Relaxed surfaces of Hf5B8In2 (P-6m2)

Miller indices refer to the conventional cell with roughly a = 3.1 Å, c = 21.4 Å. A slab's termination, or an adsorbate's site, needn't be the most stable one. Unless it was free, the lattice is the bulk crystal's, which may come from another functional.

A (0001) slab (8 B, 5 Hf and 2 In atoms), relaxed in PBEsol:
15
Lattice="3.1481 0 0 -1.5741 2.7263 0 0 0 33.6094" pbc="T T F"
In 0 1.818 7.481
Hf 0 0 9.99
B 1.574 0.909 11.642
B 0 1.818 11.647
Hf 0 0 13.367
B 1.574 0.909 15.086
B 0 1.818 15.087
Hf 0 0 16.805
B 1.574 0.909 18.523
B 0 1.818 18.523
Hf 0 0 20.242
B 1.574 0.909 21.967
B 0 1.818 21.962
Hf 0 0 23.62
In 0 1.818 26.128

A (11-20) slab (56 B, 35 Hf and 14 In atoms), relaxed in PBEsol:
105
Lattice="5.4527 0 0 0 21.434 0 0 0 24.4443" pbc="T T F"
In 4.483 9.259 7.308
In 4.483 12.175 7.308
Hf 2.758 6.543 7.383
Hf 2.758 14.891 7.383
Hf 2.733 0 7.475
Hf 2.737 3.376 7.485
B 0.894 5.108 7.54
B 0.894 16.326 7.54
Hf 2.737 18.058 7.485
B 0.869 1.707 7.588
B 4.591 1.704 7.589
B 4.572 5.096 7.552
B 4.572 16.338 7.552
B 0.869 19.727 7.588
B 4.591 19.73 7.589
In 1.777 9.258 8.796
In 1.777 12.176 8.796
Hf 5.448 6.787 8.999
Hf 5.448 14.647 8.999
Hf 0.003 0 9.076
B 1.83 1.695 9.074
B 3.63 1.695 9.076
Hf 0.005 3.424 9.065
B 1.826 5.11 9.067
B 3.633 5.116 9.076
B 1.826 16.324 9.067
B 3.633 16.318 9.076
Hf 0.005 18.01 9.065
B 1.83 19.739 9.074
B 3.63 19.739 9.076
B 0.91 5.177 10.644
B 4.543 5.168 10.647
Hf 2.725 6.816 10.614
In 4.548 9.306 10.572
In 4.548 12.128 10.572
Hf 2.725 14.618 10.614
B 0.91 16.257 10.644
B 4.543 16.266 10.647
Hf 2.729 0 10.663
B 0.916 1.713 10.657
B 4.543 1.712 10.657
Hf 2.728 3.436 10.667
Hf 2.728 17.998 10.667
B 0.916 19.721 10.657
B 4.543 19.722 10.657
Hf 0.002 0 12.222
B 1.816 1.712 12.222
B 3.642 1.712 12.222
Hf 0.002 3.452 12.222
B 1.817 5.173 12.222
B 3.637 5.182 12.222
Hf 0.002 6.842 12.222
In 1.825 9.308 12.222
In 1.825 12.126 12.222
Hf 0.002 14.592 12.222
B 1.817 16.261 12.222
B 3.637 16.252 12.222
Hf 0.002 17.982 12.222
B 1.816 19.722 12.222
B 3.642 19.722 12.222
Hf 2.729 0 13.782
B 0.916 1.713 13.787
B 4.543 1.712 13.787
Hf 2.728 3.436 13.778
B 0.91 5.177 13.8
B 4.543 5.168 13.797
Hf 2.725 6.816 13.83
Hf 2.725 14.618 13.83
B 0.91 16.257 13.8
B 4.543 16.266 13.797
Hf 2.728 17.998 13.778
B 0.916 19.721 13.787
B 4.543 19.722 13.787
In 4.548 9.306 13.873
In 4.548 12.128 13.873
Hf 0.003 0 15.368
B 1.83 1.695 15.37
B 3.63 1.695 15.368
Hf 0.005 3.424 15.379
B 1.826 5.11 15.377
B 3.633 5.116 15.368
Hf 5.448 6.787 15.445
Hf 5.448 14.647 15.445
B 1.826 16.324 15.377
B 3.633 16.318 15.368
Hf 0.005 18.01 15.379
B 1.83 19.739 15.37
B 3.63 19.739 15.368
In 1.777 9.258 15.648
In 1.777 12.176 15.648
B 0.869 1.707 16.856
B 4.591 1.704 16.855
B 0.894 5.108 16.904
B 4.572 5.096 16.893
B 0.894 16.326 16.904
B 4.572 16.338 16.893
B 0.869 19.727 16.856
B 4.591 19.73 16.855
Hf 2.733 0 16.97
Hf 2.737 3.376 16.959
Hf 2.737 18.058 16.959
Hf 2.758 6.543 17.061
In 4.483 9.259 17.136
In 4.483 12.175 17.136
Hf 2.758 14.891 17.061

A (10-14) slab (40 B, 25 Hf and 10 In atoms), relaxed in PBEsol with the first 29 atoms held:
75
Lattice="3.1481 0 0 0 24.0488 0 0 0 28.2477" pbc="T T F"
B 0 18.397 11.725
In 0 6.645 11.863
B 1.574 1.712 12.412
Hf 0 3.612 12.36
B 1.574 17.983 12.534
B 1.574 14.095 12.595
Hf 0 16.04 12.565
In 0 9.162 13.144
B 0 1.308 13.227
B 0 21.459 13.283
Hf 1.574 23.404 13.253
B 0 13.675 13.401
Hf 1.574 11.783 13.458
Hf 0 19.104 14.124
B 1.574 21.048 14.094
B 1.574 17.16 14.155
In 1.574 5.408 14.293
B 0 0.475 14.842
Hf 1.574 2.376 14.79
B 0 12.859 15.025
Hf 1.574 14.803 14.995
B 0 16.747 14.964
In 1.574 7.926 15.574
B 1.574 0.071 15.657
B 1.574 20.223 15.713
Hf 0 22.167 15.683
B 1.574 12.438 15.831
Hf 0 10.546 15.888
B 0 19.812 16.523
Hf 0 5.834 7.414
B 1.574 4.174 7.671
B 0 3.692 8.335
Hf 1.574 1.759 8.425
B 0 23.991 8.543
In 1.574 7.9 9.088
B 1.574 23.497 9.182
Hf 0 21.542 9.288
B 1.574 19.734 9.422
Hf 1.574 4.852 9.943
B 0 2.92 9.977
B 0 19.228 10.055
Hf 1.574 17.283 10.162
B 0 15.425 10.259
In 1.574 10.436 10.509
B 1.574 2.516 10.781
B 1.574 22.672 10.846
Hf 0 0.575 10.868
B 1.574 14.934 10.895
Hf 0 13.085 11.038
B 0 22.259 11.65
Hf 1.574 20.331 11.739
Hf 1.574 17.871 16.51
B 0 15.941 16.6
In 0 4.161 16.726
Hf 0 1.071 17.284
Hf 0 13.572 17.384
B 1.574 15.524 17.403
B 1.574 23.251 17.354
B 1.574 11.638 17.474
B 0 22.745 17.99
Hf 1.574 20.912 18.089
In 0 6.686 18.152
B 0 18.966 18.195
Hf 1.574 9.299 18.307
B 0 11.211 18.272
B 1.574 18.459 18.827
Hf 0 16.649 18.963
B 1.574 14.69 19.073
In 1.574 2.986 19.28
B 0 14.19 19.708
Hf 1.574 12.373 19.834
B 0 10.419 19.91
B 1.574 9.914 20.57
In 1.574 5.554 20.681
Hf 0 8.249 20.87

A (10-13) slab (40 B, 25 Hf and 10 In atoms), relaxed in PBEsol with the first 39 atoms held:
75
Lattice="3.1481 0 0 1.5741 22.9415 0 0 0 30.256" pbc="T T F"
B 1.574 21.956 12.218
Hf 3.148 4.434 12.341
B 3.148 14.551 12.31
In 3.148 10.036 12.533
Hf 3.148 20.026 12.454
B 1.574 2.55 12.594
Hf 1.574 12.675 12.567
B 1.574 18.096 12.691
B 3.148 2.235 13.447
B 3.148 17.771 13.539
Hf 1.574 0.296 13.68
Hf 1.574 15.842 13.776
B 1.574 21.307 13.916
B 3.148 13.911 14.012
In 1.574 6.425 14.073
B 3.148 20.984 14.765
Hf 1.574 3.462 14.888
B 1.574 13.579 14.857
Hf 1.574 19.054 15.001
B 3.148 1.578 15.142
In 1.574 9.064 15.08
Hf 3.148 11.703 15.114
B 3.148 17.124 15.238
B 1.574 1.263 15.994
B 1.574 16.799 16.086
Hf 1.574 22.265 16.227
Hf 3.148 14.87 16.323
B 3.148 20.335 16.463
In 3.148 5.453 16.62
B 1.574 12.939 16.559
B 1.574 20.012 17.312
Hf 3.148 2.49 17.435
B 3.148 12.607 17.405
Hf 3.148 18.082 17.548
In 3.148 8.092 17.627
B 1.574 0.606 17.689
Hf 1.574 10.731 17.662
B 1.574 16.152 17.785
B 3.148 0.291 18.541
B 1.574 4.292 7.798
B 3.148 4.109 8.285
Hf 1.574 2.106 8.614
B 3.148 0.328 8.947
B 3.148 22.875 9.632
Hf 1.574 5.353 9.795
Hf 1.574 20.954 9.922
B 3.148 3.476 10.042
B 3.148 19.162 10.234
B 1.574 3.167 10.889
B 1.574 18.725 10.925
Hf 3.148 1.255 11.175
In 3.148 7.483 11.304
Hf 3.148 16.792 11.262
B 3.148 22.253 11.364
B 1.574 14.949 11.575
B 3.148 15.838 18.642
Hf 3.148 21.263 18.747
Hf 1.574 13.898 18.829
B 3.148 11.989 19.122
B 1.574 19.368 19.075
In 1.574 4.475 19.213
B 3.148 18.937 19.77
Hf 1.574 1.535 19.943
B 1.574 11.645 19.961
Hf 1.574 17.122 20.078
Hf 3.148 9.755 20.188
In 1.574 7.143 20.312
B 3.148 15.188 20.395
B 1.574 14.758 21.076
Hf 3.148 12.963 21.394
B 1.574 11.023 21.677
In 3.148 3.465 21.836
B 3.148 10.583 22.38
Hf 1.574 8.944 22.84
In 3.148 6.216 22.914

A (11-22) slab (56 B, 35 Hf and 14 In atoms), relaxed in PBEsol with the first 39 atoms held:
105
Lattice="5.4527 0 0 0 21.6639 0 0 0 26.3282" pbc="T T F"
Hf 0 17.348 11.107
In 4.544 8.52 11.402
B 1.818 19.049 11.357
B 3.635 19.048 11.357
Hf 0 20.749 11.607
In 4.544 11.314 11.812
B 1.818 0.785 11.856
B 3.635 0.786 11.857
Hf 0 2.486 12.106
Hf 2.726 13.766 12.172
B 1.818 4.187 12.356
B 3.635 4.197 12.358
B 0.909 15.409 12.413
B 4.544 15.418 12.415
Hf 0 5.84 12.599
Hf 2.726 17.119 12.665
B 0.909 18.819 12.914
B 4.544 18.82 12.914
In 1.818 8.291 12.959
Hf 2.726 20.52 13.164
B 0.909 0.557 13.414
B 4.544 0.556 13.414
In 1.818 11.086 13.369
Hf 2.726 2.258 13.664
Hf 0 13.537 13.729
B 0.909 3.968 13.915
B 4.544 3.959 13.913
B 1.818 15.189 13.972
B 3.635 15.18 13.971
Hf 2.726 5.611 14.156
Hf 0 16.89 14.222
In 4.544 8.062 14.516
B 1.818 18.592 14.472
B 3.635 18.59 14.472
Hf 0 20.292 14.721
In 4.544 10.857 14.927
B 1.818 0.327 14.971
B 3.635 0.329 14.971
Hf 0 2.029 15.221
Hf 5.431 14.798 7.442
B 1.839 16.153 7.788
B 3.613 16.163 7.793
Hf -0.001 17.89 7.984
B 1.859 19.521 8.323
B 3.592 19.519 8.321
In 4.924 9.217 8.375
In 4.497 12.007 8.404
Hf 0.002 21.224 8.461
B 1.862 1.236 8.822
B 3.591 1.233 8.823
Hf 0.003 2.926 8.965
Hf 2.714 14.318 9.021
B 1.838 4.62 9.294
B 3.62 4.621 9.291
Hf 0 6.117 9.339
B 0.9 15.945 9.301
B 4.542 15.95 9.306
Hf 2.723 17.607 9.532
In 2.051 8.616 9.644
B 0.899 19.312 9.797
B 4.552 19.312 9.797
In 1.748 11.541 9.905
Hf 2.726 20.988 10.041
B 0.899 1.006 10.288
B 4.554 1.005 10.286
Hf 2.726 2.722 10.528
Hf 0.012 14.036 10.578
B 0.901 4.404 10.796
B 4.551 4.391 10.793
B 3.634 15.65 10.855
B 1.816 15.658 10.857
Hf 2.73 6.042 10.998
Hf 2.73 13.334 15.331
B 1.816 3.719 15.471
B 3.634 3.727 15.473
B 0.901 14.973 15.532
B 4.551 14.985 15.535
Hf 0.012 5.341 15.75
Hf 2.726 16.655 15.8
B 0.899 18.371 16.04
B 4.554 18.371 16.042
Hf 2.726 20.052 16.287
In 1.748 7.835 16.423
B 0.899 0.065 16.531
B 4.552 0.065 16.531
In 2.051 10.76 16.685
Hf 2.723 1.77 16.796
B 0.9 3.432 17.027
B 4.542 3.427 17.022
Hf 0 13.26 16.989
B 1.838 14.757 17.034
B 3.62 14.756 17.037
Hf 2.714 5.059 17.307
Hf 0.003 16.451 17.363
B 1.862 18.141 17.506
B 3.591 18.144 17.505
In 4.497 7.369 17.924
Hf 0.002 19.817 17.867
In 4.924 10.16 17.953
B 1.859 21.52 18.005
B 3.592 21.521 18.007
Hf -0.001 1.487 18.345
B 1.839 3.223 18.541
B 3.613 3.214 18.535
Hf 5.431 4.578 18.886

A (11-21) slab (56 B, 35 Hf and 14 In atoms), relaxed in PBEsol with the first 41 atoms held:
105
Lattice="5.4527 0 0 2.7263 21.4917 0 0 0 25.8073" pbc="T T F"
Hf 5.453 17.717 10.888
B 3.635 19.431 11.014
B 7.27 19.432 11.014
Hf 5.453 21.146 11.14
B 0.909 1.369 11.266
B 4.544 1.368 11.265
Hf 2.726 3.083 11.391
B 0.909 4.807 11.518
B 4.544 4.797 11.517
Hf 2.726 6.463 11.64
In 4.544 8.934 11.821
In 4.544 11.751 12.028
Hf 2.726 14.222 12.209
B 4.544 15.887 12.332
B 6.361 15.878 12.331
Hf 2.726 17.602 12.458
B 4.544 19.317 12.584
B 6.361 19.316 12.584
Hf 2.726 21.031 12.709
B 1.818 1.252 12.835
B 3.635 1.254 12.835
Hf 5.453 2.967 12.961
B 1.818 4.682 13.087
B 3.635 4.691 13.088
Hf 5.453 6.348 13.209
In 1.818 8.819 13.391
In 1.818 11.636 13.598
Hf 5.453 14.107 13.779
B 3.635 15.763 13.901
B 7.27 15.772 13.902
Hf 5.453 17.487 14.028
B 3.635 19.2 14.153
B 7.27 19.202 14.153
Hf 5.453 20.915 14.279
B 0.909 1.138 14.405
B 4.544 1.137 14.405
Hf 2.726 2.852 14.531
B 0.909 4.576 14.658
B 4.544 4.567 14.657
Hf 2.726 6.232 14.779
In 4.544 8.703 14.961
Hf 5.429 14.873 7.439
B 3.617 16.272 7.675
B 7.293 16.256 7.669
Hf 5.453 18.014 7.737
B 3.593 19.674 7.952
B 7.313 19.673 7.953
Hf 5.455 21.381 7.967
B 0.865 1.591 8.206
B 4.589 1.587 8.207
Hf 2.735 3.266 8.229
B 0.894 4.997 8.421
B 4.571 4.985 8.429
Hf 2.754 6.436 8.38
In 4.492 9.162 8.547
In 4.577 12.062 8.654
Hf 2.728 14.518 9.036
B 4.546 16.18 9.199
B 6.356 16.173 9.193
Hf 2.724 17.85 9.297
B 4.552 19.574 9.438
B 6.353 19.573 9.439
Hf 2.727 21.264 9.561
B 1.827 1.466 9.685
B 3.628 1.465 9.687
Hf 5.455 3.193 9.805
B 1.824 4.875 9.943
B 3.631 4.88 9.951
Hf 5.444 6.551 10.017
In 1.789 8.984 10.018
In 1.794 11.852 10.245
Hf 5.464 14.36 10.604
B 3.634 16 10.762
B 7.27 16.008 10.762
In 4.632 11.606 15.205
Hf 2.726 14.025 15.398
B 4.552 15.685 15.477
B 6.353 15.672 15.474
Hf 2.726 17.368 15.62
B 4.554 19.098 15.735
B 6.353 19.099 15.733
Hf 2.726 20.792 15.857
B 1.827 0.994 15.981
B 3.627 0.995 15.98
Hf 5.453 2.716 16.114
B 1.822 4.4 16.225
B 3.627 4.41 16.22
Hf 5.45 6.049 16.402
In 1.698 8.537 16.893
In 2.08 11.486 16.907
B 3.621 15.563 16.993
B 7.292 15.566 16.99
Hf 5.457 14.079 17.062
Hf 5.456 17.285 17.193
B 3.592 18.979 17.213
B 7.315 18.977 17.213
B 0.865 0.897 17.462
B 4.588 0.893 17.462
Hf 5.455 20.677 17.451
Hf 2.73 2.557 17.686
B 0.883 4.277 17.748
B 4.564 4.275 17.739
Hf 2.73 5.691 18.014
In 4.954 11.003 18.215
In 4.384 8.213 18.294

A (11-21) slab (56 B, 35 Hf and 14 In atoms), relaxed in PBEsol:
105
Lattice="5.4527 0 0 2.7263 21.4917 0 0 0 25.7819" pbc="T T F"
In 7.009 12.41 7.432
Hf 5.442 14.974 7.485
B 3.621 16.379 7.799
B 7.302 16.366 7.792
Hf 5.468 18.098 7.882
B 3.605 19.738 8.129
B 7.325 19.739 8.129
Hf 5.466 21.444 8.163
B 0.879 1.641 8.423
B 4.6 1.638 8.424
Hf 2.745 3.305 8.462
Hf 2.757 6.462 8.626
In 4.397 12.063 8.64
B 0.904 5.021 8.668
B 4.58 5.013 8.676
In 4.489 9.138 8.75
Hf 2.748 14.575 9.119
B 4.561 16.23 9.313
B 6.367 16.221 9.308
Hf 2.736 17.904 9.454
B 4.565 19.622 9.612
B 6.365 19.622 9.613
Hf 2.738 21.305 9.759
B 1.839 1.499 9.903
B 3.639 1.499 9.904
Hf 5.466 3.22 10.043
B 1.835 4.895 10.191
B 3.642 4.902 10.198
Hf 5.459 6.567 10.266
In 1.794 8.992 10.267
In 1.833 11.851 10.498
Hf 5.47 14.375 10.684
B 3.65 16.02 10.875
B 7.278 16.026 10.873
Hf 5.465 17.749 11.045
B 3.651 19.464 11.186
B 7.278 19.466 11.186
Hf 5.465 21.167 11.338
B 0.925 1.379 11.481
B 4.552 1.379 11.481
Hf 2.738 3.093 11.64
B 0.92 4.828 11.767
B 4.554 4.82 11.769
Hf 2.738 6.457 11.88
In 4.559 8.953 12.027
In 4.559 11.77 12.107
Hf 2.743 14.215 12.298
B 4.554 15.879 12.442
B 6.373 15.871 12.44
Hf 2.738 17.595 12.593
B 4.551 19.327 12.743
B 6.378 19.328 12.744
Hf 2.738 21.031 12.891
B 1.825 1.242 13.039
B 3.652 1.242 13.038
Hf 5.464 2.974 13.189
B 1.828 4.69 13.34
B 3.647 4.699 13.342
Hf 5.469 6.354 13.484
In 1.833 8.8 13.675
In 1.832 11.617 13.755
Hf 5.465 14.112 13.902
B 3.647 15.742 14.015
B 7.281 15.749 14.013
Hf 5.464 17.476 14.142
B 3.652 19.19 14.301
B 7.278 19.191 14.301
Hf 5.465 20.894 14.444
B 0.925 1.105 14.596
B 4.551 1.103 14.596
Hf 2.738 2.821 14.737
B 0.924 4.55 14.907
B 4.551 4.544 14.909
Hf 2.743 6.195 15.098
In 4.559 8.718 15.284
In 4.521 11.578 15.515
Hf 2.732 14.003 15.516
B 4.561 15.675 15.591
B 6.369 15.668 15.584
Hf 2.739 17.35 15.739
B 4.565 19.07 15.879
B 6.365 19.07 15.878
Hf 2.738 20.756 16.023
B 1.839 0.947 16.17
B 3.638 0.947 16.169
Hf 5.463 2.665 16.328
B 1.835 4.34 16.469
B 3.641 4.348 16.474
Hf 5.475 5.995 16.663
In 1.763 11.431 17.032
In 1.671 8.507 17.142
B 3.63 15.548 17.114
B 7.307 15.556 17.106
Hf 5.483 14.108 17.156
Hf 5.471 17.265 17.32
B 3.605 18.929 17.359
B 7.326 18.931 17.358
Hf 5.466 20.618 17.619
B 0.879 0.831 17.653
B 4.598 0.83 17.653
Hf 2.742 2.472 17.9
B 0.894 4.191 17.983
B 4.575 4.204 17.99
Hf 2.716 5.596 18.297
In 4.283 8.159 18.35

A (11-23) slab (56 B, 35 Hf and 14 In atoms), relaxed in PBEsol with the first 43 atoms held:
105
Lattice="5.4527 0 0 2.7263 21.948 0 0 0 27.1608" pbc="T T F"
B 1.818 3.682 11.616
B 3.635 3.691 11.618
In 4.544 10.829 11.578
B 3.635 18.576 11.673
B 7.27 18.577 11.674
Hf 5.453 5.312 11.975
Hf 5.453 20.255 12.043
Hf 2.726 13.249 12.112
B 3.635 21.934 12.413
B 7.27 21.932 12.413
In 1.818 7.732 12.508
B 4.544 14.88 12.471
B 6.361 14.871 12.469
Hf 2.726 1.664 12.783
Hf 2.726 16.559 12.841
In 1.818 10.491 13.116
B 4.544 3.343 13.153
B 0.909 3.352 13.155
B 4.544 18.238 13.211
B 6.361 18.237 13.21
Hf 2.726 4.974 13.512
Hf 5.453 12.91 13.649
Hf 2.726 19.916 13.58
In 4.544 7.393 14.045
B 1.818 14.541 14.008
B 3.635 14.532 14.006
B 4.544 21.594 13.95
B 6.361 21.595 13.95
Hf 5.453 1.325 14.32
Hf 5.453 16.22 14.378
B 1.818 3.004 14.69
B 3.635 3.013 14.692
In 4.544 10.152 14.653
B 3.635 17.898 14.748
B 7.27 17.9 14.748
Hf 5.453 4.635 15.049
Hf 5.453 19.577 15.118
Hf 2.726 12.572 15.186
B 4.544 14.203 15.545
B 6.361 14.193 15.543
B 3.635 21.257 15.488
B 7.27 21.255 15.487
In 1.818 7.055 15.582
Hf 5.417 14.606 7.488
B 3.612 15.967 7.914
B 7.281 15.951 7.918
Hf 5.449 17.677 8.227
In 4.453 11.722 8.425
B 3.591 19.271 8.679
B 7.309 19.273 8.68
Hf 5.455 20.966 8.942
Hf 2.713 14.059 9.015
B 0.863 0.658 9.422
B 4.588 0.661 9.422
B 6.348 15.646 9.412
B 4.54 15.656 9.417
In 2.111 8.491 9.484
Hf 2.728 2.343 9.692
In 1.714 11.285 9.703
Hf 2.72 17.284 9.752
B 0.885 4.016 10.143
B 4.573 4.015 10.147
B 4.55 18.959 10.137
B 6.351 18.958 10.138
Hf 2.728 5.498 10.291
Hf 5.463 13.654 10.541
Hf 2.725 20.613 10.5
In 4.716 8.013 10.82
B 1.827 0.323 10.864
B 3.626 0.324 10.866
B 3.631 15.24 10.938
B 7.268 15.245 10.942
Hf 5.452 2.02 11.229
Hf 5.45 16.918 11.326
Hf 2.724 0.966 15.834
Hf 2.726 15.864 15.931
B 0.905 2.644 16.223
B 4.541 2.639 16.219
In 1.99 9.871 16.341
B 4.554 17.561 16.297
B 6.352 17.56 16.295
Hf 2.737 4.23 16.62
Hf 2.725 19.219 16.661
Hf 5.454 12.386 16.87
B 1.847 13.869 17.014
B 3.612 13.868 17.017
B 4.55 20.873 17.023
B 6.351 20.874 17.023
Hf 5.446 0.6 17.409
In 4.44 6.599 17.458
Hf 5.455 15.541 17.468
B 1.813 2.228 17.744
B 3.621 2.238 17.748
In 4.837 9.393 17.677
B 3.59 17.226 17.739
B 7.315 17.223 17.739
Hf 5.439 3.825 18.146
Hf 5.455 18.866 18.218
B 3.591 20.561 18.482
B 7.309 20.559 18.48
In 1.726 6.162 18.736
Hf 2.722 0.207 18.934
B 0.886 1.918 19.247
B 4.555 1.933 19.243
Hf 2.69 3.278 19.673

A (11-22) slab (56 B, 35 Hf and 14 In atoms), relaxed in PBEsol with the first 41 atoms held:
105
Lattice="5.4527 0 0 0 21.6639 0 0 0 27.0483" pbc="T T F"
Hf 2.726 6.068 11.402
Hf 0 17.348 11.467
B 1.818 19.049 11.717
B 3.635 19.048 11.717
In 4.544 8.52 11.762
Hf 0 20.749 11.967
B 1.818 0.785 12.216
B 3.635 0.786 12.217
In 4.544 11.314 12.172
Hf 0 2.486 12.466
Hf 2.726 13.766 12.532
B 1.818 4.187 12.716
B 3.635 4.197 12.718
B 0.909 15.409 12.773
B 4.544 15.418 12.775
Hf 0 5.84 12.959
Hf 2.726 17.119 13.025
In 1.818 8.291 13.319
B 0.909 18.819 13.274
B 4.544 18.82 13.275
Hf 2.726 20.52 13.524
In 1.818 11.086 13.729
B 0.909 0.557 13.774
B 4.544 0.556 13.774
Hf 2.726 2.258 14.024
Hf 0 13.537 14.089
B 0.909 3.968 14.275
B 4.544 3.959 14.274
B 1.818 15.189 14.332
B 3.635 15.18 14.331
Hf 2.726 5.611 14.516
Hf 0 16.89 14.582
B 1.818 18.592 14.832
B 3.635 18.59 14.832
In 4.544 8.062 14.876
Hf 0 20.292 15.082
B 1.818 0.327 15.331
B 3.635 0.329 15.331
In 4.544 10.857 15.287
Hf 0 2.029 15.581
Hf 2.726 13.308 15.647
In 1.521 12.166 7.648
Hf 5.45 14.808 7.759
B 3.611 16.187 8.149
B 1.839 16.188 8.153
Hf 0.004 17.905 8.339
B 1.86 19.528 8.682
B 3.594 19.526 8.681
In 4.41 11.873 8.844
Hf 0.002 21.228 8.822
B 1.862 1.239 9.184
B 3.593 1.241 9.183
Hf 0.008 2.917 9.332
Hf 2.722 14.332 9.359
B 1.848 4.627 9.669
B 3.617 4.635 9.662
Hf 0.024 6.08 9.737
B 0.901 15.947 9.656
B 4.548 15.955 9.656
Hf 2.727 17.617 9.894
In 1.779 8.69 10.062
B 0.9 19.315 10.159
B 4.553 19.315 10.158
Hf 2.727 20.989 10.403
B 4.554 1.005 10.649
In 1.829 11.522 10.589
B 0.901 1.005 10.651
Hf 2.729 2.722 10.893
Hf 0.006 14.032 10.919
B 0.907 4.394 11.167
B 4.551 4.39 11.16
B 1.815 15.658 11.211
B 3.637 15.653 11.21
B 1.815 3.718 15.837
B 3.637 3.724 15.838
B 0.907 14.983 15.881
B 4.551 14.987 15.888
Hf 0.006 5.344 16.13
Hf 2.729 16.655 16.156
B 0.901 18.371 16.398
B 4.554 18.372 16.4
In 1.829 7.855 16.459
Hf 2.727 20.051 16.645
B 0.9 0.061 16.889
B 4.553 0.061 16.891
In 1.779 10.687 16.986
Hf 2.727 1.76 17.155
Hf 0.024 13.296 17.311
B 0.901 3.43 17.392
B 4.548 3.421 17.392
B 3.617 14.741 17.386
B 1.848 14.75 17.379
Hf 2.722 5.044 17.689
Hf 0.008 16.459 17.716
B 1.862 18.138 17.865
B 3.593 18.135 17.865
In 4.41 7.503 18.204
Hf 0.002 19.812 18.226
B 1.86 21.513 18.366
B 3.594 21.514 18.367
Hf 0.004 1.472 18.709
B 1.839 3.189 18.895
B 3.611 3.19 18.899
Hf 5.45 4.568 19.289
In 1.521 7.211 19.4

A (11-23) slab (56 B, 35 Hf and 14 In atoms), relaxed in PBEsol:
105
Lattice="5.4527 0 0 2.7263 21.948 0 0 0 25.8183" pbc="T T F"
Hf 5.465 3.427 7.73
In 4.27 12.491 7.72
B 3.638 4.983 8.049
B 1.842 4.973 8.055
Hf 2.712 15.01 8.14
B 3.524 20.123 8.117
B 7.399 20.124 8.115
Hf 5.478 6.473 8.232
Hf 5.463 21.766 8.374
In 1.787 9.063 8.645
B 4.572 16.349 8.653
B 6.344 16.359 8.66
B 0.895 1.48 8.839
B 4.579 1.48 8.836
In 1.663 11.968 8.866
Hf 2.74 18.021 8.974
Hf 2.737 3.055 9.178
B 4.578 19.704 9.393
B 6.348 19.705 9.394
B 0.911 4.71 9.577
B 4.563 4.703 9.57
Hf 5.471 14.384 9.685
Hf 2.735 6.328 9.807
Hf 2.735 21.416 9.903
B 3.642 15.965 10.134
B 7.28 15.973 10.14
In 4.53 8.722 10.167
B 1.828 1.061 10.307
B 3.644 1.062 10.307
Hf 5.46 17.635 10.51
Hf 5.463 2.732 10.749
In 4.576 11.515 10.694
B 3.639 19.314 10.944
B 7.285 19.314 10.943
B 1.83 4.399 11.108
B 3.642 4.407 11.108
Hf 2.742 13.953 11.225
Hf 5.465 6.006 11.442
Hf 5.462 20.975 11.384
B 6.375 15.548 11.645
B 4.549 15.556 11.644
B 0.926 0.692 11.848
B 4.547 0.692 11.848
In 1.845 8.417 11.904
Hf 2.736 17.249 12.051
Hf 2.736 2.375 12.256
In 1.838 11.187 12.281
B 4.555 18.924 12.457
B 6.37 18.923 12.457
B 4.552 4.057 12.649
B 0.919 4.066 12.652
Hf 5.466 13.571 12.808
Hf 2.736 20.593 12.909
Hf 2.74 5.668 13.01
B 3.645 15.173 13.166
B 7.279 15.181 13.17
B 1.829 0.314 13.361
B 3.643 0.316 13.362
In 4.564 8.052 13.538
Hf 5.462 16.864 13.563
Hf 5.463 1.99 13.767
In 4.571 10.821 13.914
B 3.652 18.547 13.97
B 7.273 18.547 13.97
B 1.823 3.683 14.174
B 3.648 3.69 14.173
Hf 2.739 13.232 14.376
Hf 5.462 20.212 14.434
Hf 5.469 5.286 14.594
B 4.556 14.84 14.71
B 6.368 14.832 14.71
B 3.639 21.873 14.874
B 7.285 21.873 14.875
In 1.849 7.724 15.125
Hf 2.736 16.507 15.069
Hf 2.734 1.604 15.309
B 4.554 18.177 15.512
B 6.371 18.177 15.511
B 0.916 3.274 15.684
B 4.554 3.265 15.678
In 1.804 10.516 15.652
Hf 2.735 19.77 15.916
Hf 5.462 12.911 16.011
Hf 2.745 4.854 16.133
B 1.837 14.536 16.248
B 3.637 14.528 16.241
B 4.578 21.483 16.426
B 6.348 21.482 16.425
Hf 5.464 16.184 16.64
Hf 5.467 1.217 16.845
In 4.389 7.27 16.952
B 3.621 17.759 16.98
B 7.305 17.759 16.982
B 1.846 2.89 17.165
B 3.618 2.879 17.158
In 4.513 10.176 17.173
Hf 5.463 19.42 17.444
Hf 2.751 12.766 17.587
Hf 5.439 4.228 17.678
B 3.524 21.063 17.701
B 7.399 21.063 17.703
B 4.569 14.265 17.763
B 6.364 14.256 17.769
In 1.544 6.748 18.099
Hf 2.739 15.812 18.088
